Relaxed surfaces of Sb2Tl2O12Pt3 (C2/m)

Miller indices refer to the conventional cell with roughly a = 5.4 Å, b = 9.3 Å, c = 12.5 Å, beta = 98.2°. A slab's termination, or an adsorbate's site, needn't be the most stable one. Unless it was free, the lattice is the bulk crystal's, which may come from another functional.

A (001) slab (12 O, 3 Pt, 2 Sb and 2 Tl atoms), relaxed in r2SCAN+rVV10 with the first 4 atoms held:
19
Lattice="5.3627 0 0 -2.681 4.6444 0 0 0 24.1037" pbc="T T F"
Tl 0 0 11.745
O 2.051 0 13.221
O -1.026 1.777 13.221
O 1.656 2.868 13.221
O 0.008 0.014 7.188
O 2.69 1.563 7.19
O 0.008 3.111 7.19
Pt 1.796 0.015 8.144
Pt -0.885 1.562 8.144
Pt 1.796 3.111 8.144
O 3.58 0.015 9.099
O 0.904 1.566 9.1
O -1.777 3.108 9.099
Sb 2.682 1.548 14.324
Sb 0 3.096 14.324
O 3.317 0 15.426
O 1.023 1.772 15.426
O -1.658 2.873 15.426
Tl 0 0 16.923

A (023) slab (48 O, 12 Pt, 8 Sb and 8 Tl atoms), relaxed in r2SCAN+rVV10 with the first 30 atoms held:
76
Lattice="5.3631 0 0 0.8523 18.6041 0 0 0 26.298" pbc="T T F"
O 3.55 10.405 10.891
O 1.026 0.599 11.145
Sb 5.363 2.319 11.097
Tl 0.852 16.895 11.217
O 2.659 12.837 11.299
Pt 1.767 11.041 11.61
O 0.875 9.245 11.922
Tl 2.681 5.187 12.003
Sb 2.682 1.159 12.123
O 1.656 2.879 12.075
O 5.347 11.677 12.329
O 4.164 17.873 12.323
Pt 4.448 9.882 12.636
O 4.337 2.062 12.798
O 3.557 8.091 12.943
O 2.659 10.513 13.355
O 1.878 16.542 13.5
Pt 1.767 8.722 13.662
O 2.051 0.731 13.975
O 0.869 6.927 13.969
O 4.56 15.725 14.223
Sb 3.534 17.445 14.175
Tl 3.534 13.417 14.295
O 5.34 9.359 14.376
Pt 4.448 7.563 14.688
O 3.557 5.767 14.999
Tl 5.363 1.709 15.081
Sb 0.852 16.285 15.201
O 5.19 18.005 15.153
O 2.665 8.199 15.407
O 2.432 16.772 6.239
O 1.092 4.84 7.41
O 2.329 7.482 7.485
Pt 1.844 15.868 7.583
O 3.71 4.107 8.028
O 0.835 14.111 7.952
Tl 2.678 1.744 8.07
Sb 2.662 5.789 8.175
Tl 5.559 8.463 8.168
O 5.486 16.408 8.33
Pt 4.38 14.777 8.579
O 3.549 12.926 8.878
Sb 5.379 4.601 9.03
O 4.396 6.333 9.043
O 0.634 2.708 9.249
O 2.565 15.278 9.371
Pt 1.741 13.448 9.628
O 1.635 5.531 9.826
O 0.879 11.624 9.874
O 3.706 1.404 10.431
O 5.377 14.001 10.446
Pt 4.448 12.247 10.591
O 4.712 4.179 10.875
O 1.504 14.425 15.423
Pt 1.768 6.357 15.707
O 0.839 4.604 15.852
O 2.509 17.2 15.867
O 5.336 6.98 16.424
O 4.58 13.073 16.472
Pt 4.474 5.156 16.67
O 3.65 3.326 16.927
O 5.581 15.896 17.049
O 1.819 12.271 17.255
Sb 0.837 14.003 17.268
O 2.666 5.678 17.42
Pt 1.835 3.827 17.719
O 0.73 2.196 17.968
Tl 0.656 10.141 18.13
Sb 3.554 12.815 18.123
Tl 3.537 16.86 18.228
O 5.38 4.493 18.346
O 2.505 14.498 18.27
Pt 4.371 2.736 18.715
O 3.886 11.122 18.813
O 5.123 13.764 18.889
O 3.783 1.832 20.059

A (113) slab (48 O, 12 Pt, 8 Sb and 8 Tl atoms), relaxed in r2SCAN+rVV10 with the first 27 atoms held:
76
Lattice="5.3627 0 0 1.7657 19.8189 0 0 0 25.9245" pbc="T T F"
O 5.353 14.144 11.045
O 4.337 0.705 11.218
O 0.63 4.323 11.162
Tl 1.766 18.214 11.168
Sb 5.362 2.424 11.261
Pt 6.245 12.333 11.262
O 1.781 10.526 11.475
O 2.666 12.929 12.011
Sb 2.681 1.212 12.224
Pt 3.565 11.122 12.224
O 3.707 2.932 12.267
Tl 2.681 5.241 12.318
O 3.817 19.132 12.324
O 4.456 9.311 12.44
O 1.026 2.078 12.946
O 5.354 11.716 12.978
Pt 0.883 9.909 13.187
O 1.775 8.103 13.397
O 6.103 17.741 13.429
O 2.672 10.508 13.935
O 3.311 0.686 14.051
Tl 4.447 14.578 14.057
O 3.422 16.887 14.108
Pt 3.564 8.697 14.151
Sb 4.447 18.607 14.151
O 4.462 6.89 14.364
O 5.348 9.293 14.9
O 5.582 18.371 6.221
Pt 6.168 17.391 7.512
O 4.258 5.202 7.751
O 1.813 15.615 7.782
O 3.003 7.823 7.967
Tl 2.672 2.04 8.21
O 1.639 4.422 8.313
O 2.526 17.888 8.291
Pt 3.63 16.245 8.444
Sb 2.68 6.094 8.563
O 4.458 14.379 8.639
Tl 5.173 8.763 8.65
Sb 5.335 4.849 9.347
O 5.446 16.697 9.263
O 4.725 2.946 9.445
Pt 6.269 14.854 9.416
O 0.949 6.581 9.471
O 1.767 13.019 9.562
O 3.705 5.729 10.2
Pt 3.561 13.603 10.309
O 2.63 15.359 10.269
O 1.66 1.565 10.539
O 4.454 11.748 10.506
Pt 0.88 7.452 15.109
Sb 1.767 17.413 15.119
O 2.785 19.136 15.128
Tl 5.414 1.62 15.246
O 1.799 5.678 15.18
O 6.48 15.538 15.242
O 5.468 18.275 15.831
O 2.673 8.042 15.854
Pt 3.542 6.208 16.014
O 4.389 4.393 16.168
O 3.407 14.126 16.218
O 5.336 6.721 16.79
O 2.405 16.92 16.941
O 1.955 3.214 17.046
Pt 0.83 4.853 16.971
O 6.167 13.286 16.959
Sb 1.786 15.018 17.056
O 2.644 5.471 17.659
Tl 1.948 11.131 17.792
Pt 3.654 3.677 17.914
Sb 4.432 13.788 17.854
O 5.482 15.457 18.089
Tl 4.446 17.802 18.173
O 4.108 12.066 18.476
O 2.861 14.695 18.664
O 4.237 2.666 19.181

A (20-3) slab (60 O, 15 Pt, 10 Sb and 10 Tl atoms), relaxed in r2SCAN+rVV10 with the first 38 atoms held:
95
Lattice="9.2883 0 0 -4.6442 13.8069 0 0 0 26.9578" pbc="T T F"
O -3.093 11.079 11.839
O 0 11.074 11.834
O 3.093 11.079 11.839
O 2.868 6.559 11.989
O 6.421 6.559 11.989
O 4.644 4.127 12.066
Tl 0 2.525 12.169
Tl 4.644 8.339 12.24
Pt -1.547 12.336 12.204
Pt 1.547 12.336 12.204
Pt 4.644 12.336 12.204
O 0 6.737 12.342
O 1.777 4.305 12.42
O 7.512 4.305 12.42
O -3.093 13.592 12.57
O 0 13.597 12.574
O 3.093 13.592 12.57
Sb -1.548 6.036 13.402
Sb 1.548 6.036 13.402
O -1.552 12.287 14.234
O 1.552 12.287 14.234
O 4.644 12.281 14.229
O -1.777 7.766 14.383
O 1.777 7.766 14.383
O 0 5.334 14.461
Tl 4.644 3.732 14.563
Tl 0 9.546 14.635
Pt -3.097 13.543 14.599
Pt 0 13.543 14.599
Pt 3.097 13.543 14.599
O 4.644 7.944 14.737
O 2.868 5.512 14.814
O 6.421 5.512 14.814
O 0 0.997 14.969
O 3.093 0.992 14.964
O 6.196 0.992 14.964
Sb 3.096 7.243 15.796
Sb 6.192 7.243 15.796
Tl 4.644 5.193 7.173
O 2.843 3.414 7.359
O 6.445 3.414 7.359
O 0 4.508 7.608
Sb 1.522 3.76 8.63
Sb 7.766 3.76 8.63
Tl 4.644 1.821 8.681
O -1.549 10.04 9.167
O 1.549 10.04 9.167
O 4.644 9.968 9.285
O 0 2.733 9.429
O -1.788 5.435 9.617
O 1.788 5.435 9.617
Pt 0 11.074 9.743
Tl 0 7.321 9.836
Pt -3.092 11.041 9.778
Pt 3.092 11.041 9.778
O 4.644 5.419 9.895
O 2.729 3.091 10.107
O 6.56 3.091 10.107
O -1.552 12.331 10.194
O 1.552 12.331 10.194
O 4.644 12.305 10.199
Sb 3.098 4.816 11.014
Sb 6.19 4.816 11.014
O -3.095 13.557 16.64
O 0 13.56 16.637
O 3.095 13.557 16.64
O -2.722 8.942 16.735
O 2.722 8.942 16.735
Tl 0 4.845 16.948
O 4.644 6.615 16.902
Pt 0 1.014 16.994
Pt 3.097 1.021 16.993
Pt 6.192 1.021 16.993
O -1.779 6.594 17.184
O 1.779 6.594 17.184
O 1.546 2.269 17.33
O 4.644 2.283 17.319
O 7.742 2.269 17.33
O 0 9.286 17.402
Sb -1.523 8.258 18.207
Sb 1.523 8.258 18.207
Tl 4.644 10.156 18.312
O 0 1.113 19.002
O 3.094 1.098 19.002
O 6.195 1.098 19.002
O 0 7.489 19.206
Pt 1.554 2.394 19.383
Pt 4.644 2.373 19.409
Pt 7.735 2.394 19.383
O -2.847 8.548 19.484
O 2.847 8.548 19.484
Tl 4.644 6.664 19.631
O 0 3.485 19.832
O 3.095 3.426 19.938
O 6.193 3.426 19.938
